Relaxed structures: P-4m2 AlInAs2(100) [zincblende (110)] on P4/nmm BiOI(001)

2 cells of AlInAs2(100) on 3 of BiOI(001), with [010] along [100]; the film is strained by +1.6% and −3.5% in the plane and +0.2% along its normal. The learned potential PET-MAD placed the film on the substrate, for up to three pairs of terminations. DFT then relaxed up to 6 Å on each side of the interface, with the rest of the substrate held and the rest of the film rigid, and the same atoms of each slab alone.

The interface (12 Al, 24 As, 12 Bi, 12 I, 12 In and 12 O atoms), relaxed in r2SCAN+rVV10:
84
Lattice="3.9947 0 0 0 11.9842 0 0 0 56" pbc="T T F"
I 1.996 0.003 7.243
I 1.996 3.998 7.243
I 1.996 7.993 7.243
Bi 3.992 1.995 9.101
Bi 3.992 5.989 9.101
Bi 3.992 9.984 9.101
O 0 0 10.318
O 1.997 1.996 10.318
O 0 3.994 10.318
O 1.997 5.991 10.318
O 0 7.989 10.318
O 1.997 9.985 10.318
Bi 1.997 0 11.538
Bi 1.997 3.995 11.538
Bi 1.997 7.99 11.538
I 0 1.997 13.381
I 0 5.992 13.381
I 0 9.987 13.381
I 1.997 0 16.483
I 1.997 3.995 16.483
I 1.997 7.99 16.483
Bi 0 1.997 18.326
Bi 0 5.992 18.326
Bi 0 9.987 18.326
O 1.997 1.974 19.527
O 3.994 3.995 19.505
O 1.997 6.024 19.53
O 0 8.007 19.567
O 1.997 9.984 19.555
O 0 11.968 19.561
Bi 1.998 3.98 20.74
Bi 1.997 0 20.764
Bi 1.997 7.992 20.753
I 3.993 2.049 22.536
I 3.994 5.945 22.526
I 3.994 10.003 22.729
As 1.992 0.963 25.537
As 1.992 7.072 25.582
In 3.989 11.465 26.1
In 3.989 5.598 26.18
Al 1.992 2.112 27.702
As 3.989 3.543 27.741
Al 1.992 8.136 27.779
As 3.989 9.544 27.814
As 1.991 0.852 29.852
In 3.988 5.133 29.855
As 1.991 6.807 29.872
In 3.988 11.168 29.878
Al 1.991 2.163 31.936
As 3.989 3.563 31.935
Al 1.991 8.155 31.936
As 3.989 9.556 31.935
As 1.99 0.829 34.011
In 3.986 5.155 34.009
As 1.99 6.821 34.011
In 3.986 11.148 34.009
Al 1.991 2.163 36.085
As 3.989 3.563 36.084
Al 1.991 8.155 36.085
As 3.989 9.556 36.084
As 1.99 0.829 38.16
In 3.986 5.155 38.158
As 1.99 6.821 38.16
In 3.986 11.148 38.158
Al 1.991 2.163 40.234
As 3.989 3.563 40.233
Al 1.991 8.155 40.234
As 3.989 9.556 40.233
As 1.99 0.829 42.309
In 3.986 5.155 42.307
As 1.99 6.821 42.309
In 3.986 11.148 42.307
Al 1.992 2.184 44.353
As 3.99 3.598 44.415
Al 1.992 8.176 44.353
As 3.99 9.59 44.415
As 1.997 0.805 46.394
As 1.997 6.797 46.394
In 0.001 5.127 46.591
In 0.001 11.119 46.591
Al 1.99 2.576 48.049
Al 1.99 8.568 48.049
As 3.99 3.696 48.823
As 3.99 9.688 48.823

The strained slab of P-4m2 AlInAs2(100) [zincblende (110)] alone (12 Al, 24 As and 12 In atoms), relaxed in r2SCAN+rVV10:
48
Lattice="3.9947 0 0 0 11.9842 0 0 0 38.4" pbc="T T F"
As 1.984 1.044 7.552
As 1.986 7.035 7.552
In 3.982 5.598 8.235
In 3.98 11.592 8.235
Al 1.991 2.159 9.741
Al 1.99 8.152 9.742
As 3.988 3.568 9.82
As 3.987 9.56 9.82
As 1.987 0.853 11.872
In 3.984 5.169 11.917
As 1.988 6.846 11.872
In 3.983 11.16 11.918
Al 1.984 2.157 13.962
As 3.982 3.557 13.96
Al 1.984 8.149 13.962
As 3.982 9.549 13.96
As 1.982 0.823 16.036
In 3.979 5.149 16.034
As 1.982 6.815 16.036
In 3.979 11.141 16.034
Al 1.984 2.157 18.111
As 3.982 3.557 18.109
Al 1.984 8.149 18.111
As 3.982 9.549 18.109
As 1.982 0.823 20.185
In 3.979 5.149 20.183
As 1.982 6.815 20.185
In 3.979 11.141 20.183
Al 1.984 2.157 22.26
As 3.982 3.557 22.258
Al 1.984 8.149 22.26
As 3.982 9.549 22.258
As 1.982 0.823 24.334
In 3.979 5.149 24.332
As 1.982 6.815 24.334
In 3.979 11.141 24.332
Al 1.985 2.178 26.378
As 3.983 3.592 26.441
Al 1.985 8.17 26.378
As 3.983 9.584 26.441
As 1.99 0.799 28.419
As 1.99 6.791 28.419
In 3.988 5.121 28.616
In 3.988 11.113 28.616
Al 1.983 2.57 30.074
Al 1.983 8.562 30.074
As 3.982 3.689 30.848
As 3.982 9.681 30.848

The interface (12 Al, 24 As, 12 Bi, 12 I, 12 In and 12 O atoms), relaxed in r2SCAN+rVV10:
84
Lattice="3.9947 0 0 0 11.9842 0 0 0 56" pbc="T T F"
I 1.996 0.003 7.29
I 1.996 3.998 7.29
I 1.996 7.993 7.29
Bi 3.992 1.995 9.148
Bi 3.992 5.989 9.148
Bi 3.992 9.984 9.148
O 0 0 10.365
O 1.997 1.996 10.364
O 0 3.994 10.365
O 1.997 5.991 10.364
O 0 7.989 10.365
O 1.997 9.985 10.364
Bi 1.997 0 11.585
Bi 1.997 3.995 11.585
Bi 1.997 7.99 11.585
I 0 1.997 13.428
I 0 5.992 13.428
I 0 9.987 13.428
I 1.997 0 16.529
I 1.997 3.995 16.529
I 1.997 7.99 16.529
Bi 0 1.997 18.372
Bi 0 5.992 18.372
Bi 0 9.987 18.372
O 1.997 2.01 19.565
O 3.994 4.013 19.583
O 1.997 6.007 19.594
O 3.994 7.984 19.62
O 1.997 9.959 19.583
O 3.994 11.972 19.559
Bi 1.997 3.994 20.791
Bi 1.997 7.993 20.813
Bi 1.997 11.973 20.792
I 3.993 1.982 22.522
I 3.994 5.952 22.718
I 3.993 10.042 22.655
As 1.993 8.161 25.527
As 1.993 2.195 25.609
Al 3.99 7.009 26.267
Al 3.991 1.064 26.378
In 1.993 3.612 27.832
In 1.993 9.572 27.767
As 3.99 5.276 27.97
As 3.99 11.237 27.983
Al 3.99 0.641 30.032
As 1.992 2.063 29.973
Al 3.99 6.649 30.029
As 1.992 8.068 29.953
In 1.991 3.622 32.076
As 3.99 5.288 32.078
In 1.991 9.614 32.076
As 3.99 11.28 32.078
Al 3.991 0.63 34.152
As 1.994 2.03 34.151
Al 3.991 6.622 34.152
As 1.994 8.022 34.151
In 1.991 3.622 36.225
As 3.99 5.288 36.227
In 1.991 9.614 36.225
As 3.99 11.28 36.227
Al 3.991 0.63 38.301
As 1.994 2.03 38.3
Al 3.991 6.622 38.301
As 1.994 8.022 38.3
In 1.991 3.622 40.374
As 3.99 5.288 40.376
In 1.991 9.614 40.374
As 3.99 11.28 40.376
As 1.994 2.03 42.449
As 1.994 8.022 42.449
Al 3.991 0.63 42.45
Al 3.991 6.622 42.45
In 1.996 3.641 44.492
As 3.994 5.317 44.54
In 1.996 9.633 44.492
As 3.994 11.309 44.54
As 2 2.039 46.587
As 2 8.031 46.587
Al 0.003 0.631 46.67
Al 0.003 6.623 46.67
In 1.994 4.069 48.172
In 1.994 10.062 48.172
As 3.993 5.507 48.858
As 3.993 11.499 48.858

The strained slab of P-4m2 AlInAs2(100) [zincblende (110)] alone (12 Al, 24 As and 12 In atoms), relaxed in r2SCAN+rVV10:
48
Lattice="3.9947 0 0 0 11.9842 0 0 0 38.4" pbc="T T F"
As 1.988 2.175 7.531
As 1.988 8.167 7.531
Al 3.985 1.055 8.326
Al 3.985 7.047 8.326
In 1.989 3.594 9.772
In 1.989 9.586 9.772
As 3.986 5.26 9.972
As 3.986 11.252 9.972
As 1.988 2.073 11.949
As 1.988 8.065 11.949
Al 3.985 0.65 12.023
Al 3.985 6.642 12.023
In 1.985 3.624 14.066
As 3.983 5.29 14.068
In 1.985 9.617 14.066
As 3.983 11.283 14.068
Al 3.985 0.632 16.142
As 1.988 2.032 16.141
Al 3.985 6.624 16.142
As 1.988 8.024 16.141
In 1.985 3.624 18.215
As 3.983 5.29 18.217
In 1.985 9.617 18.215
As 3.983 11.283 18.217
Al 3.985 0.632 20.291
As 1.988 2.032 20.29
Al 3.985 6.624 20.291
As 1.988 8.024 20.29
In 1.985 3.624 22.364
As 3.983 5.29 22.366
In 1.985 9.617 22.364
As 3.983 11.283 22.366
Al 3.985 0.632 24.44
As 1.988 2.032 24.439
Al 3.985 6.624 24.44
As 1.988 8.024 24.439
In 1.99 3.643 26.482
As 3.988 5.32 26.53
In 1.99 9.635 26.482
As 3.988 11.312 26.53
As 1.994 2.041 28.577
As 1.994 8.033 28.577
Al 3.992 0.633 28.66
Al 3.992 6.625 28.66
In 1.988 4.072 30.162
In 1.988 10.064 30.162
As 3.987 5.509 30.848
As 3.987 11.501 30.848
